Relaxed point defects in BeGeAs2 (I-42d)

Each is one defect in a periodic cell, named by the atoms that it adds and removes. Nearby atoms may have rearranged, and its site needn't be the most stable one. Unless it was free, the lattice is the bulk crystal's, which may come from another functional.

One interstitial H atom (As24Be12Ge12H, charge +1), loosely relaxed in r2SCAN:
49
Lattice="2.7 -8.1 -5.4246 2.7 8.1 -5.4246 8.1 -2.7 5.4246" pbc="T T T"
Be 5.432 -2.701 -8.146
Ge 8.208 -0.049 -8.062
Be 5.338 2.716 -8.121
As 4.079 -3.879 -6.767
As 6.756 -1.498 -6.765
As 4.058 1.491 -6.767
Ge 5.529 -5.306 -5.452
Be 2.73 -2.682 -5.425
Be 8.141 -2.678 -5.433
Ge 5.422 0.012 -5.408
Be 2.711 2.697 -5.434
Ge 5.396 5.383 -5.422
H 3.844 -7.643 -5.026
As 3.922 -1.343 -4.057
As 9.318 -1.342 -4.061
As 6.923 1.36 -4.06
As 3.906 4.035 -4.064
As 12.289 -4.068 -4.043
As 6.972 -3.995 -4.032
As 4.122 -6.609 -3.928
Be 8.143 -5.395 -2.707
Ge 5.42 -2.682 -2.7
Ge 10.803 -2.692 -2.704
Be 2.717 0.011 -2.717
Be 8.113 -0.001 -2.716
Ge 5.423 2.706 -2.714
Ge 10.784 2.672 -2.74
As 9.426 -9.569 -1.392
As 4.066 -4.211 -1.361
As 1.36 -1.234 -1.394
As 4.077 1.199 -1.351
As 6.771 4.205 -1.353
As 6.808 -6.588 -1.327
As 9.466 -4.191 -1.337
As 6.775 -1.192 -1.346
As 9.453 1.191 -1.349
Be 10.597 5.222 -0.177
Ge 8.125 -8.095 0.028
Be 5.414 -5.41 -0.012
Ge 8.114 -2.693 0.013
Be 5.43 0.002 -0.004
Ge 8.099 2.688 -0.002
As 6.607 -4.06 1.344
As 4.225 -1.362 1.33
As 9.628 -6.733 1.351
As 9.622 -1.344 1.362
As 6.615 1.344 1.371
Be 5.406 -2.72 2.683
Ge 8.14 0.011 2.711

One interstitial H atom (As48Be24Ge24H, charge -1), relaxed in r2SCAN:
97
Lattice="-8.1 -8.1 -5.4246 8.1 -8.1 -5.4246 5.4 -5.4 10.8491" pbc="T T T"
As 1.196 -14.841 -9.5
Be -0.009 -13.504 -8.137
As -1.374 -14.704 -6.812
As 1.348 -12.303 -6.791
Ge -0.012 -16.18 -5.439
Be 2.697 -13.498 -5.431
Ge -5.397 -10.761 -5.45
Ge 0 -10.796 -5.433
Ge 5.397 -10.829 -5.449
As 7.039 -9.561 -4.174
As 3.896 -17.55 -4.075
As 1.5 -14.845 -4.077
As -1.511 -12.142 -4.08
As 3.881 -12.147 -4.071
As -3.881 -9.443 -4.071
As 1.51 -9.445 -4.082
As -1.499 -6.751 -4.089
As 3.877 -6.732 -4.065
Ge 5.435 -8.144 -2.807
Be -2.725 -5.408 -2.756
Be 2.699 -16.197 -2.724
Ge -0.003 -13.491 -2.724
Ge 5.407 -13.493 -2.732
Be -2.698 -10.798 -2.71
Be 2.703 -10.789 -2.709
Ge -5.401 -8.103 -2.72
Ge 0.011 -8.09 -2.723
Be 2.695 -5.381 -2.716
Be 8.093 -10.795 -2.624
As 1.35 -17.394 -1.37
As 4.06 -15.001 -1.377
As -4.053 -12.011 -1.383
As 1.347 -11.99 -1.367
As -1.345 -9.591 -1.37
As 4.055 -9.579 -1.378
As -4.055 -6.592 -1.369
As 1.352 -6.585 -1.357
As -1.386 -4.229 -1.418
As 4.052 -4.198 -1.356
As 6.732 -12.001 -1.333
As 9.461 -9.599 -1.332
Be 0.002 -16.196 -0.014
Be 5.397 -16.197 -0.008
Ge -2.705 -13.489 -0.014
Ge 2.708 -13.498 -0.023
Ge 8.112 -13.515 -0.015
Be -5.377 -10.811 -0.008
Be 0.004 -10.782 -0.01
Be 5.377 -10.784 -0.006
Ge -2.705 -8.099 -0.009
Ge 2.722 -8.092 -0.007
Be -0.044 -5.406 -0.044
Be 5.407 -5.413 -0.01
H 0.01 -2.688 0.315
As 1.05 -3.918 1.242
As 4.203 -17.554 1.342
As 1.209 -14.846 1.333
As 6.596 -14.846 1.347
As 9.61 -12.155 1.342
As -1.186 -12.138 1.332
As 4.198 -12.146 1.345
As 1.194 -9.433 1.346
As 6.597 -9.445 1.346
As -1.191 -6.754 1.341
As 4.224 -6.754 1.359
Ge 2.661 -5.344 2.612
Ge 2.703 -16.202 2.702
Ge 8.099 -16.197 2.703
Be 0.025 -13.481 2.669
Be 5.398 -13.494 2.701
Be 10.8 -13.498 2.707
Ge -2.694 -10.8 2.7
Ge 2.699 -10.788 2.701
Ge 8.108 -10.797 2.691
Be 0.006 -8.091 2.715
Be 5.407 -8.103 2.704
As -1.317 -14.658 4.007
As 1.373 -6.886 4.038
As 4.05 -14.694 4.054
As 9.45 -14.695 4.064
As 1.356 -12.301 4.057
As 6.754 -12.299 4.051
As 12.153 -12.301 4.064
As -1.356 -9.289 4.057
As 4.051 -9.288 4.06
As 6.753 -6.897 4.06
Be -2.657 -13.483 5.386
Be 2.706 -13.499 5.414
Be 8.103 -13.484 5.417
Ge -0.005 -10.797 5.409
Ge 5.406 -10.792 5.411
Ge 10.786 -10.803 5.419
Be 2.694 -8.085 5.406
As 1.496 -9.445 6.754
As 6.906 -9.439 6.772
As 3.89 -6.741 6.77
Ge 5.398 -8.091 8.128

One interstitial H atom (As48Be24Ge24H, atomic moments summing to 0.5 μB), relaxed in r2SCAN:
97
Lattice="-8.1 -8.1 -5.4246 8.1 -8.1 -5.4246 5.4 -5.4 10.8491" pbc="T T T"
As 1.196 -14.841 -9.495
Be -0.003 -13.494 -8.142
As -1.352 -14.68 -6.782
As 1.349 -12.301 -6.788
Be -2.689 -13.498 -5.418
Be 2.697 -13.497 -5.432
Ge -5.388 -10.797 -5.423
Ge 0.002 -10.796 -5.43
Ge 5.385 -10.799 -5.431
Be -2.691 -8.097 -5.423
As 3.892 -17.555 -4.078
As 1.503 -14.854 -4.086
As -1.503 -12.142 -4.069
As 3.883 -12.147 -4.07
As -3.881 -9.451 -4.067
As 1.508 -9.45 -4.073
As 6.867 -9.39 -4.089
As -1.501 -6.747 -4.064
As 3.845 -6.704 -4.082
Be 2.697 -16.202 -2.725
Ge 0.001 -13.503 -2.724
Ge 5.393 -13.506 -2.729
Be -2.691 -10.801 -2.707
Be 2.693 -10.799 -2.71
Be 8.105 -10.805 -2.717
Ge -5.39 -8.094 -2.727
Ge 0.006 -8.102 -2.713
Ge 5.333 -8.04 -2.695
Be -2.702 -5.4 -2.71
Be 2.681 -5.373 -2.701
As 1.347 -17.391 -1.367
As 4.047 -15.007 -1.367
As -4.03 -12.006 -1.35
As 1.343 -12 -1.36
As 6.743 -11.996 -1.383
As -1.345 -9.605 -1.354
As 4.036 -9.596 -1.354
As 9.457 -9.603 -1.38
As -4.05 -6.595 -1.358
As 1.349 -6.595 -1.352
As -1.354 -4.2 -1.354
As 4.056 -4.204 -1.351
Ge 2.691 -18.889 -0.003
Be 0.003 -16.199 0
Be 5.398 -16.195 -0.005
Ge -2.689 -13.505 0.009
Ge 2.699 -13.502 -0.008
Ge 8.107 -13.496 -0.018
Be 0.001 -10.802 0.004
Be 5.398 -10.795 -0.015
Ge -2.702 -8.104 -0.003
Ge 2.7 -8.102 0.01
Ge 8.095 -8.102 -0.018
Be -0.014 -5.413 -0.01
H -0.002 -2.674 1.158
As 6.599 -14.841 1.342
As 4.207 -12.151 1.34
As 9.611 -12.152 1.344
As 6.602 -9.459 1.344
As 4.254 -6.79 1.347
As 1.236 -4.11 1.347
As 4.203 -17.546 1.351
As 1.196 -14.848 1.356
As -1.186 -12.154 1.364
As 1.191 -9.451 1.362
As -1.196 -6.757 1.353
Ge 2.703 -16.197 2.71
Ge 8.099 -16.195 2.704
Be 0.008 -13.501 2.721
Be 5.4 -13.496 2.701
Be 10.797 -13.497 2.71
Ge -2.698 -10.798 2.707
Ge 2.708 -10.801 2.707
Ge 8.109 -10.802 2.699
Be 0 -8.102 2.717
Be 5.424 -8.127 2.717
Ge 2.77 -5.458 2.732
As -1.348 -14.694 4.072
As 4.052 -14.692 4.062
As 9.443 -14.686 4.065
As 1.359 -12.304 4.07
As 6.749 -12.3 4.057
As 12.143 -12.295 4.065
As -1.353 -9.294 4.069
As 4.055 -9.299 4.07
As 1.358 -6.919 4.075
As 6.758 -6.906 4.068
Be -2.691 -13.478 5.409
Be 8.089 -13.491 5.42
Ge 0.003 -10.798 5.422
Ge 5.405 -10.801 5.426
Be 2.705 -8.106 5.431
Be 2.703 -2.708 5.41
As 1.506 -9.453 6.781
As 6.9 -9.439 6.783
As 3.891 -6.746 6.784
Ge 5.396 -8.092 8.138
